Relaxed crystal structures

Li2SiN2 (P42/nmc), relaxed in r2SCAN:
{"group": "P4_2/nmc", "origin": 1, "cell": {"a": 3.002, "c": 9.285}, "sites": [["Li", "4c", 0, 0, 0.2743], ["Si", "2a", 0, 0, 0], ["N", "4d", 0, 0.5, 0.106]]}

Li2SiN2 (Pna21), relaxed in r2SCAN:
{"group": "Pna2_1", "cell": {"a": 5.265, "b": 6.587, "c": 5.174}, "sites": [["Li", "4a", 0.0528, 0.5729, 0.694], ["Li", "4a", 0.2402, 0.7687, -0.01], ["Si", "4a", 0.0493, 0.124, -0.0833], ["N", "4a", 0.0496, 0.0959, 0.2564], ["N", "4a", 0.1305, 0.6645, 0.3311]]}

Li2SiN2 (P212121), relaxed in r2SCAN:
{"group": "P2_12_12_1", "cell": {"a": 5.306, "b": 5.388, "c": 6.728}, "sites": [["Li", "4a", 0.1169, 0.5071, 0.2436], ["Li", "4a", 0.7913, 0.6508, 0.9991], ["Si", "4a", 0.5551, 0.2974, 0.1234], ["N", "4a", 0.5248, 0.1088, 0.3337], ["N", "4a", 0.383, 0.1929, 0.9215]]}
